Relaxed structures: amorphous SiO2/HfO2 with an oxide layer of 50% Ag and 50% C

Each slab has the added oxide between SiO2 below and HfO2 above. Learned potentials melted, quenched and relaxed it. DFT then relaxed only its middle, for up to 12 steps.

A slab (Ag4C4Hf24O106Si24), relaxed in r2SCAN:
162
Lattice="10.5 0 0 0 10.5 0 0 0 30" pbc="T T F"
O 6.931 1.698 5.473
O 6.355 4.455 5.702
O 7.755 9.486 5.697
O 8.863 3.273 5.822
O 6.727 7.056 5.972
Si 7.271 3.165 6.117
O 9.401 7.14 6.06
Si 6.895 0.259 6.274
O 0.881 2.665 6.31
O 5.298 10.439 6.277
O 4.234 6.1 6.387
Si 8.002 7.991 6.359
Si 5.842 5.8 6.518
O 1.516 6.285 6.526
O 3.029 1.208 6.895
O 3.01 3.944 6.917
Si 10.006 3.238 6.959
Si 2.876 5.554 7.111
Si 10.464 6.344 7.066
Si 2.219 2.569 7.229
O 10.113 4.796 7.405
Si 4.367 0.51 7.48
O 7.133 3.147 7.73
O 7.339 0.576 7.833
O 8.03 8.326 7.943
O 6.109 5.636 8.105
O 9.803 2.257 8.278
O 5.075 1.674 8.383
O 4.183 9.731 8.442
O 10.271 7.116 8.49
Si 6.678 1.872 8.6
O 2.779 5.827 8.71
O 1.797 2.549 8.809
Si 8.895 7.682 9.148
O 5.897 7.975 9.213
Si 0.38 2.22 9.534
Si 6.307 6.446 9.458
Si 4.726 8.936 9.687
O 7.904 6.5 9.8
O 6.938 2.193 10.145
Si 3.507 6.309 10.086
O 3.488 7.964 10.128
O 0.547 0.829 10.394
O 5.064 5.871 10.371
O 9.231 8.693 10.358
O 10.456 3.376 10.568
O 5.363 9.946 10.739
Ag 1.147 8.076 10.886
O 2.497 5.912 11.263
Si 6.922 2.488 11.769
Si 0.665 0.54 12.031
Si 8.989 8.764 12.024
Si 9.967 3.234 12.128
O 8.463 2.664 12.172
O 5.987 3.729 12.24
Si 6.038 10.069 12.218
O 7.405 9.123 12.302
O 2.11 10.271 12.323
O 9.949 10.021 12.423
O 6.448 1.094 12.453
O 9.656 7.376 12.523
O 0.436 2.007 12.727
O 9.98 4.674 12.773
Si 2.73 6.209 12.887
O 3.13 7.805 12.91
O 4.763 9.745 13.161
O 3.871 5.157 13.272
Si 3.176 9.385 13.292
Si 5.347 4.454 13.622
O 1.31 6.149 13.581
Si 10.155 6.112 13.582
O 6.254 5.49 14.429
O 5.013 3.088 14.511
O 2.72 9.681 14.812
O 8.324 1.419 14.91
O 9.465 6.247 14.945
C 7.538 0.64 15.254
O 0.478 0.704 15.54
O 6.719 10.364 15.556
O 1.258 8.173 15.675
C 2.403 8.592 15.731
C 5.16 3.002 15.843
C 0.374 1.79 15.884
O 0.308 2.903 16.162
Ag 8.087 5.109 16.194
Ag 5.582 6.304 16.218
O 6.343 3.003 16.295
O 3.43 8.28 16.436
O 4.065 2.875 16.465
Ag 3.721 0.417 16.916
O 8.77 4.27 18.147
O 5.365 6.986 18.205
O 8.786 9.516 18.224
O 1.829 1.735 18.259
O 8.791 1.798 18.271
O 1.779 4.221 18.298
O 5.273 4.267 18.349
O 8.769 7.043 18.29
O 1.788 9.519 18.252
O 5.316 9.468 18.285
O 5.3 1.716 18.393
O 1.758 7.036 18.401
Hf 0.025 3.098 18.614
Hf 3.542 3.098 18.642
Hf 6.999 3.065 18.585
Hf 0.045 8.322 18.632
Hf 3.495 8.319 18.608
Hf 7.084 8.361 18.678
Hf 1.796 0.426 19.803
Hf 5.294 0.378 19.848
Hf 8.8 0.445 19.764
Hf 1.776 5.636 19.809
Hf 5.292 5.66 19.819
Hf 8.774 5.669 19.779
O 7.066 4.535 20.027
O 10.486 4.542 20.031
O 0.034 9.794 20.044
O 3.532 4.556 20.098
O 3.527 9.787 20.056
O 7.078 9.791 20.095
O 0.053 1.839 20.227
O 7.064 1.828 20.244
O 3.61 7.069 20.238
O 3.52 1.82 20.272
O 7.019 7.082 20.255
O 10.492 7.085 20.264
O 1.792 0.681 21.942
O 5.295 0.682 21.942
O 8.791 0.676 21.939
O 1.787 5.93 21.94
O 5.293 5.932 21.937
O 8.796 5.925 21.938
O 1.793 3.206 22.131
O 5.292 3.208 22.128
O 8.792 3.201 22.134
O 1.793 8.456 22.131
O 5.292 8.458 22.129
O 8.794 8.453 22.131
Hf 0.043 2.088 22.423
Hf 3.542 2.091 22.423
Hf 7.041 2.088 22.424
Hf 0.042 7.336 22.424
Hf 3.541 7.342 22.42
Hf 7.042 7.34 22.419
Hf 1.792 4.674 23.522
Hf 5.293 4.675 23.519
Hf 8.793 4.673 23.522
Hf 1.793 9.923 23.523
Hf 5.293 9.925 23.522
Hf 8.793 9.922 23.522
O 0.04 0.713 23.894
O 3.543 0.716 23.894
O 7.043 0.715 23.898
O 0.044 3.523 23.949
O 3.543 3.525 23.948
O 7.039 3.526 23.949
O 0.04 5.964 23.899
O 3.541 5.966 23.89
O 7.042 5.967 23.89
O 3.544 8.774 23.95
O 7.041 8.774 23.945
O 0.043 8.773 23.95

A slab (Ag4C4Hf24O106Si24), relaxed in r2SCAN:
162
Lattice="10.5 0 0 0 10.5 0 0 0 30" pbc="T T F"
O 0.493 5.216 5.38
O 2.573 7.153 5.568
O 10.473 7.84 5.823
O 10.097 2.412 5.984
Si 1.056 6.641 6.006
O 5.292 7.533 6.088
O 3.752 9.564 6.12
O 7.954 8.522 6.234
Si 0.107 3.94 6.372
O 7.368 5.939 6.448
Si 3.743 7.962 6.42
O 5.491 1.182 6.587
Si 6.806 7.455 6.704
O 10.063 10.273 6.711
Si 9.496 8.738 6.776
O 2.925 1.389 6.859
Si 4.159 0.345 7.013
O 8.011 1.134 7.12
Si 9.605 1.288 7.092
O 1.523 3.655 7.077
O 6.892 3.44 7.241
O 9.396 4.462 7.31
Si 6.64 1.864 7.518
Si 7.82 4.749 7.474
O 1.114 6.364 7.598
Si 2.595 2.684 7.75
O 3.295 7.754 7.985
O 3.906 3.559 8.069
O 6.683 7.696 8.316
O 9.544 8.254 8.337
O 5.128 5.672 8.537
O 4.412 10.347 8.549
O 10.08 1.79 8.586
Si 2.109 6.927 8.73
O 7.615 5.301 8.992
O 6.284 1.548 9.083
O 2.072 2.208 9.186
Si 4.027 4.717 9.19
Si 6.416 6.373 9.2
O 2.713 5.627 9.471
Si 5.274 0.464 9.777
Si 0.593 2.182 9.798
O 1.216 7.817 9.754
Si 10.092 8.032 9.839
O 0.378 3.609 10.577
O 4.449 4.128 10.625
O 9.413 6.753 10.602
O 6.103 6.724 10.706
O 6.049 9.826 10.662
O 4.255 1.188 10.796
O 9.697 9.294 10.781
O 0.635 1.044 10.925
Si 0.814 4.034 12.111
Si 4.015 4.254 12.187
Si 9.259 6.44 12.201
O 2.389 4.511 12.261
Si 6.171 6.542 12.295
Si 6.248 9.606 12.275
Si 4.066 1.233 12.404
Si 9.386 9.398 12.38
Si 0.953 1.1 12.513
O 10.292 5.231 12.573
O 7.71 6.057 12.625
O 7.83 9.864 12.621
O 2.538 0.805 12.783
O 5.019 5.458 12.771
O 5.906 8.081 12.811
O 4.333 2.792 12.857
O 5.209 0.178 12.978
O 0.638 2.646 12.983
O 9.582 7.869 12.96
O 10.417 10.46 13.088
O 7.07 1.904 14.789
C 5.989 1.672 15.162
O 3.463 4.752 15.35
O 2.629 9.363 15.371
O 4.903 1.465 15.492
O 1.479 5.775 15.482
O 9.189 4.31 15.688
C 2.169 4.767 15.665
C 9.254 5.452 15.858
Ag 4.329 8.169 15.947
O 9.244 6.609 16.025
O 1.703 3.678 16.227
O 1.026 0.059 16.411
C 1.999 9.709 16.384
Ag 8.638 8.92 16.542
Ag 8.795 1.302 16.607
Hf 4.838 5.069 16.823
O 5.804 6.821 16.837
O 7.031 10.337 16.865
O 6.154 3.658 16.968
Ag 1.368 6.977 17.624
O 2.298 9.226 17.595
O 3.214 4.827 18.033
O 10.277 1.865 18.341
Hf 1.54 3.518 18.26
O 10.176 8.95 18.333
O 2.314 1.65 18.442
O 0.198 5.02 18.41
O 4.959 1.67 18.534
O 4.905 8.785 18.507
Hf 0.947 0.09 18.597
Hf 6.141 10.469 18.577
Hf 6.303 7.231 18.83
Hf 6.325 3.21 18.916
O 5.539 5.26 18.874
O 8.205 6.694 19.24
O 7.408 1.42 19.326
O 7.308 9.018 19.48
O 8.107 3.804 19.623
O 2.731 6.964 19.831
Hf 3.605 1.654 20.047
Hf 9.185 1.976 20.046
Hf 3.771 5.255 20.035
Hf 9.518 5.269 19.95
Hf 9.195 8.561 19.977
O 2.594 3.571 20.093
Hf 3.652 8.714 20.11
O 2.385 10.295 20.098
O 10.1 0.05 20.391
O 4.973 -0.001 20.543
O 5.096 3.384 20.538
O 10.44 3.475 20.588
O 10.372 7.024 20.595
O 5.198 7.097 20.551
O 9.158 1.747 22.182
O 3.908 1.75 22.186
O 9.16 5.249 22.178
O 3.908 5.254 22.188
O 9.157 8.748 22.179
O 3.907 8.75 22.189
O 1.188 1.747 22.385
O 6.438 1.746 22.372
O 1.189 5.245 22.382
O 6.438 5.247 22.373
O 1.188 8.748 22.384
O 6.435 8.745 22.38
Hf 0.075 3.496 22.667
Hf 5.323 3.496 22.663
Hf 0.076 6.997 22.664
Hf 5.321 6.994 22.671
Hf 0.074 10.496 22.667
Hf 5.323 10.497 22.666
Hf 2.662 1.747 23.773
Hf 7.909 1.744 23.764
Hf 2.66 5.246 23.774
Hf 7.911 5.244 23.763
Hf 2.66 8.747 23.775
Hf 7.912 8.743 23.765
O 3.96 -0.001 24.144
O 3.958 3.5 24.14
O 9.206 3.499 24.138
O 3.958 6.997 24.15
O 9.207 6.994 24.135
O 9.207 10.493 24.138
O 1.515 3.497 24.199
O 6.765 3.494 24.187
O 1.515 6.997 24.194
O 6.765 6.992 24.193
O 1.516 10.497 24.198
O 6.766 10.498 24.188

A slab (Ag4C4Hf24O106Si24), relaxed in r2SCAN:
162
Lattice="10.5 0 0 0 10.5 0 0 0 29" pbc="T T F"
O 1.396 0.926 5.084
O 4.021 1.155 5.126
O 2.792 8.955 5.131
O 6.609 2.054 5.28
O 0.823 3.657 5.39
Si 2.76 0.124 5.545
O 9.337 1.757 5.532
O 4.261 6.503 5.581
O 4.731 3.863 5.654
Si 0.438 2.083 5.774
Si 5.057 2.26 5.812
O 1.676 6.366 5.979
Si 2.963 7.455 5.962
O 9.622 5.495 6.191
Si 7.914 2.068 6.285
Si 0.707 5.04 6.328
Si 5.08 5.308 6.38
O 6.716 5.609 6.392
O 8.079 3.522 6.989
Si 8.201 5.135 6.961
O 2.84 0.066 7.164
O 0.707 1.94 7.356
O 5.08 1.998 7.425
O 3.342 8.028 7.439
O 7.493 1.018 7.475
O 5.368 9.921 7.739
O 1.086 4.467 7.84
O 4.499 5.243 7.909
Si 3.788 9.513 7.932
Si 6.01 0.874 8.154
O 8.447 5.785 8.418
Si 0.792 3.009 8.559
O 9.837 2.708 9.319
Si 4.81 5.722 9.452
O 3.483 9.516 9.538
O 8.361 8.126 9.559
O 6.087 1.108 9.74
O 1.881 2.8 9.717
Si 7.952 6.543 9.726
O 6.353 6.198 9.802
O 3.893 6.964 9.917
O 9.094 0.195 10.197
O 4.326 4.441 10.282
Si 9.429 1.753 10.582
Si 3.733 8.375 10.672
Si 8.926 9.153 10.698
O 8.811 5.983 10.977
Si 6.465 1.64 11.232
O 7.999 2.246 11.232
O 10.411 8.803 11.216
Si 1.384 3.086 11.251
O 0.529 4.455 11.317
O 5.107 8.709 11.471
O 0.247 1.909 11.59
O 2.449 8.251 11.675
O 5.414 2.704 11.784
Si 4.285 3.873 11.799
O 7.826 8.929 11.874
Si 9.933 5.422 12.043
O 2.778 3.21 12.086
O 6.324 0.424 12.279
Si 0.934 8.13 12.258
Si 6.325 9.318 12.357
O 0.403 6.642 12.539
O 4.745 4.987 12.847
Ag 6.913 5.127 13.017
O 9.115 4.751 13.229
Ag 3.687 6.646 13.736
O 0.829 8.962 13.69
O 6.156 8.766 13.838
O 3.447 10.333 13.779
C 2.918 0.709 14.326
Ag 8.318 3.063 14.295
O 2.375 1.579 14.868
O 2.088 7.541 14.904
C 1.289 8.487 14.879
O 2.9 4.453 14.955
O 6.445 6.559 15.196
O 6.854 1.717 15.298
C 1.893 4.149 15.405
Si 6.357 8.245 15.355
Ag 8.882 0.397 15.767
O 0.876 3.828 15.87
O 0.83 9.095 15.895
O 7.697 8.846 16.034
O 5.026 2.619 16.238
O 4.999 8.495 16.184
C 6.203 2.152 16.285
O 7.79 4.463 16.341
Si 6.789 5.701 16.528
O 6.767 2.13 17.499
O 5.645 5.058 17.535
O 7.2 6.834 17.624
O 9.908 2.307 17.797
O 2.774 10.155 17.846
O 2.674 2.359 17.872
O 2.715 4.846 17.922
O 2.714 7.626 17.859
O 9.855 7.6 17.881
O 9.732 10.11 17.857
Hf 4.361 8.893 18.028
Hf 8.347 3.515 18.114
Hf 4.313 3.56 18.085
O 9.919 4.829 18.075
Hf 8.139 8.731 18.109
Hf 1.033 8.784 18.087
O 6.292 9.814 18.12
Hf 1.05 3.536 18.348
Hf 6.367 0.813 19.439
Hf 2.8 0.936 19.396
Hf 9.8 0.907 19.418
O 4.694 2.043 19.359
Hf 6.325 6.145 19.44
Hf 2.808 6.249 19.385
Hf 9.807 6.298 19.445
O 4.708 7.345 19.351
O 8.051 2.052 19.581
O 7.913 4.742 19.726
O 1.062 7.347 19.672
O 1.027 2.082 19.762
O 4.573 4.773 19.839
O 8.02 7.383 19.777
O 1.044 10.041 19.793
O 1.131 4.823 19.926
O 8.12 10.04 19.873
O 4.467 10.076 19.872
O 2.814 0.679 21.531
O 6.304 0.68 21.532
O 9.804 0.679 21.529
O 2.812 5.928 21.53
O 6.306 5.93 21.53
O 9.809 5.931 21.529
O 2.81 3.398 21.72
O 6.313 3.4 21.722
O 9.809 3.399 21.718
O 2.808 8.65 21.729
O 6.302 8.649 21.731
O 9.804 8.651 21.732
Hf 1.06 4.513 22.007
Hf 4.561 4.516 22.007
Hf 8.06 4.514 22.008
Hf 1.056 9.761 22.013
Hf 4.556 9.766 22.018
Hf 8.053 9.763 22.015
Hf 2.808 1.927 23.114
Hf 6.308 1.928 23.116
Hf 9.806 1.927 23.112
Hf 2.807 7.174 23.118
Hf 6.303 7.174 23.119
Hf 9.805 7.173 23.118
O 1.056 0.628 23.485
O 4.557 0.631 23.494
O 8.054 0.628 23.488
O 1.057 3.07 23.532
O 4.559 3.074 23.533
O 8.061 3.072 23.538
O 1.056 5.874 23.485
O 4.557 5.877 23.489
O 8.057 5.876 23.487
O 1.056 8.317 23.541
O 4.553 8.321 23.547
O 8.052 8.318 23.543

A slab (Ag4C4Hf24O106Si24), relaxed in r2SCAN:
162
Lattice="10.5 0 0 0 10.5 0 0 0 29" pbc="T T F"
O 1.267 0.123 5.018
O 0.49 7.967 5.123
O 6.557 0.323 5.213
O 2.345 2.781 5.19
O 3.813 0.568 5.33
O 9.202 10.196 5.259
O 9.549 5.747 5.511
Si 2.338 1.19 5.648
O 5.148 8.707 5.619
Si 0.176 9.542 5.591
O 1.743 5.409 5.676
O 7.135 4.186 5.837
O 4.388 4.452 5.904
Si 0.481 6.482 5.909
O 7.004 6.656 5.932
Si 5.132 10.328 5.876
Si 2.765 4.144 6.046
Si 7.849 10.387 6.144
Si 8.097 5.47 6.212
Si 6.256 7.944 6.551
Si 5.749 4.013 6.727
O 7.51 8.94 6.815
O 1.971 1.234 7.231
O 0.181 9.492 7.205
O 5.652 2.505 7.281
O 7.8 0.941 7.405
O 5.297 0.058 7.501
O 0.517 6.892 7.483
O 2.685 3.723 7.616
O 8.501 5.274 7.787
O 5.387 7.601 7.881
Si 6.307 1.23 8.053
O 5.978 4.854 8.117
Si 0.326 8.301 8.273
Si 2.272 2.344 8.361
Si 7.349 5.188 8.94
O 9.525 8.197 9.222
O 1.613 8.676 9.177
O 3.356 1.664 9.362
O 1.107 2.882 9.351
Si 5.586 7.345 9.447
O 7.024 6.609 9.635
O 6.406 1.292 9.661
O 7.671 4.178 10.15
O 4.385 6.456 10.059
O 5.745 8.716 10.296
O 2.39 4.923 10.739
Si 1.475 3.565 10.791
Si 9.513 7.96 10.828
Si 1.725 8.91 10.78
Si 3.158 1.255 10.934
O 9.74 6.391 11.098
O 2.51 10.281 11.097
Si 3.242 6.226 11.182
Si 6.17 1.272 11.28
O 2.442 7.605 11.367
O 0.224 8.9 11.407
O 0.087 3.918 11.454
O 8.159 8.441 11.502
O 4.599 1.35 11.61
O 2.244 2.401 11.626
Si 6.618 8.826 11.668
Si 7.331 4.087 11.751
O 6.928 2.53 11.969
O 6.64 10.406 12.022
O 6.136 5.094 12.165
Si 9.975 5.209 12.197
O 8.54 4.621 12.674
O 3.875 6.039 12.68
O 5.971 7.752 12.721
Si 5.442 6.247 13.049
O 0.47 5.772 13.301
O 0.42 0.604 13.564
C 10.067 10.336 13.788
O 9.231 9.562 14.013
Ag 1.971 4.732 14.428
O 5.648 5.999 14.656
O 10.226 2.977 14.787
O 5.518 2.224 14.924
Ag 10.447 6.779 15.008
C 6.22 1.327 15.194
O 6.91 0.41 15.454
O 2.438 0.381 15.8
C 9.668 3.524 15.776
C 4.97 5.874 15.797
O 2.695 3.459 15.923
O 8.437 3.83 15.937
Hf 1.34 1.933 16.057
Ag 1.087 9.175 16.171
O 4.879 4.752 16.311
O 4.486 6.947 16.309
O 10.132 0.921 16.71
O 10.414 3.729 16.85
O 10.054 7.678 16.769
Ag 4.02 0.32 17.332
Hf 3.404 3.913 17.781
O 7.551 2.102 18.008
O 2.044 2.274 17.985
O 2.26 5.72 17.979
O 7.586 5.778 18.012
Hf 8.662 3.915 18.122
O 2.652 8.85 18.064
Hf 9.041 0.642 18.258
Hf 3.72 7.187 18.259
O 8.167 9.209 18.274
Hf 9.081 7.278 18.353
O 4.761 2.77 18.65
O 4.596 5.372 18.939
O 9.902 5.333 18.972
O 5.47 0.175 19.056
O 9.81 2.501 19.156
O 5.428 7.742 19.151
O 0.148 0.095 19.346
Hf 6.278 2 19.561
Hf 6.391 5.809 19.63
O 0.149 7.671 19.564
Hf 1.166 1.982 19.713
Hf 1.186 5.766 19.686
Hf 1.537 9.188 19.671
Hf 6.684 9.249 19.667
O 7.35 3.946 19.97
O 2.106 3.91 20.073
O 2.489 0.436 20.234
O 7.769 0.488 20.201
O 2.617 7.322 20.167
O 7.746 7.375 20.183
O 1.256 2.167 21.807
O 6.503 2.173 21.812
O 1.248 5.671 21.811
O 6.5 5.667 21.797
O 1.249 9.162 21.812
O 6.503 9.163 21.805
O 3.78 2.165 22.006
O 9.029 2.17 22
O 3.774 5.667 21.999
O 9.027 5.67 22.009
O 3.777 9.165 22
O 9.028 9.171 22.013
Hf 2.665 0.415 22.292
Hf 7.916 0.419 22.296
Hf 2.664 3.916 22.29
Hf 7.913 3.92 22.291
Hf 2.659 7.416 22.294
Hf 7.915 7.418 22.291
Hf 0 2.169 23.389
Hf 5.249 2.167 23.395
Hf 5.25 5.666 23.382
Hf 10.498 5.668 23.398
Hf 0.001 9.168 23.399
Hf 5.249 9.164 23.388
O 1.294 0.418 23.762
O 4.102 0.414 23.819
O 6.542 0.416 23.763
O 9.354 0.425 23.824
O 1.293 3.92 23.762
O 4.102 3.918 23.816
O 6.543 3.923 23.763
O 9.351 3.917 23.819
O 1.292 7.419 23.772
O 4.102 7.416 23.815
O 6.542 7.413 23.758
O 9.35 7.419 23.825

A slab (Ag4C4Hf24O106Si24), relaxed in r2SCAN:
162
Lattice="10.5 0 0 0 10.5 0 0 0 30" pbc="T T F"
O 7.506 3.908 5.371
O 10.264 2.8 5.649
O 5.923 6.235 5.561
Si 6.281 4.722 6.133
Si 8.931 3.667 6.158
O 4.933 3.802 6.205
O 3.517 6.931 6.19
O 5.306 8.948 6.203
O 1.143 0.468 6.279
O 2.437 2.69 6.285
Si 5.055 7.336 6.427
O 4.754 1.205 6.497
O 9.44 5.187 6.467
Si 0.943 2.064 6.564
O 1.452 8.335 6.685
Si 3.985 2.627 6.834
O 1.377 5.684 7.01
Si 2.263 7.018 7.193
Si 4.836 10.209 7.162
Si 1.723 9.815 7.264
O 8.547 2.899 7.54
O 6.855 5.044 7.622
O 3.308 9.922 7.589
Si 10.419 5.594 7.689
O 5.298 7.05 8.014
O 0.447 2.175 8.134
O 3.798 2.827 8.438
O 10.167 6.987 8.465
O 5.816 10.239 8.467
Si 6.586 6.3 8.606
Si 9.658 3 8.719
O 7.691 7.498 8.671
O 1.031 9.946 8.685
O 2.628 7.058 8.774
O 10.247 4.505 8.871
Si 9.058 7.519 9.52
Si 6.032 0.317 9.978
Si 4.016 2.531 10.026
O 9.473 9.014 9.958
O 5.474 1.828 10.101
O 8.995 2.512 10.059
O 6.494 5.666 10.092
Si 0.517 9.455 10.117
O 7.58 0.318 10.444
Si 2.534 7.233 10.351
O 2.893 1.515 10.634
O 1.271 8.16 10.701
O 8.87 6.551 10.799
O 3.871 7.969 10.836
O 4.017 3.835 10.978
O 2.391 5.84 11.121
O 0.717 0.153 11.185
O 5.359 9.975 11.173
Si 7.558 5.754 11.334
Si 9.033 3.041 11.582
Si 2.112 0.723 11.825
O 0.081 3.39 11.845
O 8.034 4.278 11.81
Si 8.194 0.236 11.935
Si 4.3 9.053 11.942
Si 3.322 4.872 12.025
O 8.518 1.745 12.434
O 3.051 10.012 12.382
O 6.858 6.537 12.526
O 8.337 9.521 12.821
O 4.402 5.689 12.89
O 1.667 1.662 13.061
Si 1.032 3.168 13.149
O 2.314 4.155 13.068
O 4.928 8.252 13.196
Si 5.538 6.732 13.444
O 5.8 3.267 13.871
O 0.48 7.573 13.863
C 6.157 2.272 14.345
O 0.066 3.443 14.386
C 0.734 6.822 14.695
O 6.507 1.268 14.823
O 5.946 6.498 14.966
O 9.471 0.585 15.427
O 1.018 6.046 15.531
O 3.063 8.053 15.52
C 3.628 9.072 15.551
O 4.16 10.098 15.578
C 10.373 10.405 15.691
O 8.737 5.742 15.938
O 0.788 9.73 15.93
Hf 10.001 4.212 16.113
Hf 7.144 6.705 16.623
O 8.603 3.179 17.044
O 1.068 3.42 17.016
Ag 7.628 1.171 17.132
O 8.116 8.316 17.12
Ag 3.914 6.038 17.201
O 5.361 7.675 17.308
O 6.99 5.476 18.392
Ag 1.299 8.843 18.469
Ag 5.018 3.582 18.631
O 10.184 5.089 18.611
O 6.578 10.353 18.645
O 9.944 10.425 18.557
O 2.975 4.702 18.688
O 3.415 9.822 18.681
Hf 1.241 3.586 18.919
Hf 8.41 3.905 18.93
Hf 5.128 8.817 18.889
Hf 8.403 9.14 18.892
O 1.736 1.774 19.577
O 7.107 2.652 19.631
O 9.899 2.731 19.713
O 9.513 7.844 19.827
O 6.896 8.036 19.832
O 1.625 7.111 19.923
O 4.581 7.191 19.956
O 4.629 1.858 20.062
Hf 3.166 0.521 20.26
Hf 10.33 0.837 20.264
Hf 3.129 5.887 20.338
Hf 6.481 6.172 20.322
Hf 10.358 6.223 20.318
Hf 6.419 0.972 20.381
O 8.356 5.139 20.71
O 8.398 10.47 20.726
O 1.381 4.691 20.82
O 4.965 4.868 20.844
O 4.965 9.951 20.845
O 1.363 10.119 20.889
O 3.151 0.804 22.472
O 6.652 0.808 22.472
O 10.152 0.803 22.474
O 3.15 6.052 22.456
O 6.648 6.056 22.456
O 10.154 6.052 22.46
O 3.151 3.522 22.657
O 6.653 3.527 22.659
O 10.155 3.522 22.655
O 3.15 8.777 22.664
O 6.653 8.78 22.667
O 10.151 8.777 22.663
Hf 1.403 4.639 22.938
Hf 4.901 4.638 22.938
Hf 8.405 4.638 22.936
Hf 1.401 9.891 22.955
Hf 4.901 9.891 22.954
Hf 8.403 9.892 22.957
Hf 3.15 7.298 24.046
Hf 6.651 7.298 24.046
Hf 10.151 7.3 24.047
Hf 3.152 2.054 24.055
Hf 6.653 2.056 24.054
Hf 10.154 2.056 24.054
O 1.405 0.757 24.431
O 4.903 0.756 24.43
O 8.403 0.759 24.431
O 1.404 6.002 24.415
O 4.9 6.001 24.413
O 8.4 6.004 24.409
O 1.402 3.201 24.473
O 4.901 3.199 24.471
O 8.405 3.201 24.469
O 1.399 8.444 24.477
O 4.899 8.443 24.475
O 8.402 8.444 24.478

A slab (Ag4C4Hf24O106Si24), relaxed in r2SCAN:
162
Lattice="10.5 0 0 0 10.5 0 0 0 30" pbc="T T F"
O 0.204 5.249 5.491
O 2.096 7.242 5.625
O 9.776 2.42 5.746
O 10 7.893 5.847
O 7.37 8.236 5.83
O 7.091 1.838 5.892
O 4.869 7.239 5.96
O 8.949 10.359 5.955
Si 0.604 6.722 6.112
Si 10.411 3.842 6.328
Si 8.625 1.405 6.378
Si 8.78 8.806 6.428
O 4.255 3.054 6.496
Si 3.409 7.758 6.469
O 3.461 9.398 6.494
Si 6.324 7.329 6.682
Si 5.748 2.313 6.779
O 1.421 3.504 6.911
O 7.015 5.874 6.871
O 9.135 4.276 7.241
O 5.224 0.851 7.3
Si 2.862 2.906 7.418
Si 3.783 0.12 7.525
O 2.651 1.291 7.487
O 6.499 3.457 7.651
Si 7.624 4.631 7.695
O 0.657 6.54 7.729
O 3.221 7.095 7.947
O 8.755 1.414 8.021
O 6.136 8.044 8.146
O 8.639 8.682 8.077
Si 1.826 6.92 8.771
O 3.176 3.6 8.876
Si 7.291 8.768 9.036
O 3.758 9.966 8.986
O 7.843 4.937 9.259
O 7.026 10.352 9.284
Si 8.092 1.043 9.471
O 1.611 8.388 9.457
O 1.934 5.707 9.819
Ag 0.956 1.398 10.001
O 7.337 2.364 9.995
Si 2.828 9.27 10.143
Si 2.792 4.403 10.247
Si 7.805 3.856 10.449
O 9.218 0.524 10.548
O 7.391 8.069 10.479
O 3.779 8.211 10.882
O 1.919 3.34 11.113
O 9.237 3.655 11.182
O 4.025 4.874 11.185
O 2.234 10.374 11.158
O 6.769 4.499 11.462
Si 7.203 8.217 12.111
Si 9.256 0.187 12.211
Si 4.082 8.226 12.482
O 5.682 8.535 12.539
O 8.198 9.468 12.51
O 0.249 10.228 12.578
Si 1.866 3.127 12.757
Si 9.311 3.23 12.774
Si 4.069 5.191 12.816
O 7.545 6.737 12.755
O 8.886 1.649 12.856
Si 7.045 5.176 12.902
O 2.239 1.591 13.018
O 3.705 6.751 13.04
Si 1.888 10.457 12.95
O 0.423 6.705 13.105
O 0.345 3.493 13.205
O 3.122 9.33 13.152
O 2.937 4.174 13.405
O 8.257 4.245 13.54
O 5.543 5.027 13.513
C 10.479 6.813 14.203
O 1.595 10.371 14.595
O 0.117 1.432 15.03
O 5.915 10.054 15.084
C 1.222 0.938 15.32
O 10.018 6.932 15.282
Ag 3.867 10.111 15.933
C 6.82 10.184 15.948
O 1.993 1.339 16.246
O 2.347 5.59 16.349
Ag 9.73 9.772 16.313
O 7.204 0.853 16.38
Ag 9.718 2.833 16.362
O 2.312 7.874 16.381
O 7.425 9.074 16.389
C 2.684 6.724 16.774
O 3.356 6.719 17.935
O 8.509 3.327 18.082
O 3.23 3.204 18.22
O 0.734 3.256 18.222
O 8.526 6.698 18.201
O 0.712 10.199 18.188
O 3.229 10.254 18.203
O 6.043 3.278 18.312
O 6.043 6.703 18.283
O 5.985 10.207 18.349
O 0.881 6.752 18.425
O 8.516 10.253 18.35
Hf 2.077 1.504 18.529
Hf 7.266 1.452 18.491
Hf 2.039 4.889 18.541
Hf 7.335 8.48 18.524
Hf 1.995 8.575 18.578
Hf 7.31 5.008 18.657
Hf 4.647 3.222 19.75
Hf 9.881 3.245 19.778
Hf 4.72 6.749 19.791
Hf 9.891 6.739 19.771
Hf 4.641 10.234 19.79
Hf 9.885 10.263 19.807
O 3.518 5.061 19.909
O 3.495 8.411 19.915
O 3.499 1.48 19.999
O 8.732 1.573 19.965
O 8.769 8.461 20.005
O 8.742 4.968 20.059
O 0.796 1.487 20.17
O 6.021 1.481 20.197
O 0.792 4.922 20.209
O 6.042 8.459 20.222
O 0.785 8.577 20.23
O 6.04 5.01 20.253
O 4.89 3.241 21.907
O 10.14 3.24 21.902
O 4.89 6.74 21.904
O 10.139 6.747 21.904
O 4.89 10.241 21.906
O 10.141 10.242 21.905
O 2.169 3.244 22.101
O 7.417 3.238 22.101
O 2.168 6.746 22.096
O 7.418 6.742 22.102
O 2.169 10.245 22.099
O 7.419 10.239 22.104
Hf 1.054 1.494 22.387
Hf 6.303 1.488 22.391
Hf 1.054 4.996 22.384
Hf 6.304 4.99 22.389
Hf 1.051 8.496 22.385
Hf 6.303 8.491 22.39
Hf 3.64 3.243 23.492
Hf 8.891 3.24 23.488
Hf 3.638 6.744 23.488
Hf 8.89 6.743 23.49
Hf 3.638 10.242 23.491
Hf 8.891 10.24 23.492
O 2.493 1.495 23.916
O 4.935 1.491 23.864
O 7.744 1.491 23.918
O 10.186 1.494 23.86
O 2.494 4.996 23.911
O 4.936 4.995 23.864
O 7.746 4.99 23.913
O 10.187 4.995 23.858
O 2.487 8.495 23.915
O 4.929 8.491 23.858
O 7.739 8.492 23.923
O 10.182 8.496 23.86
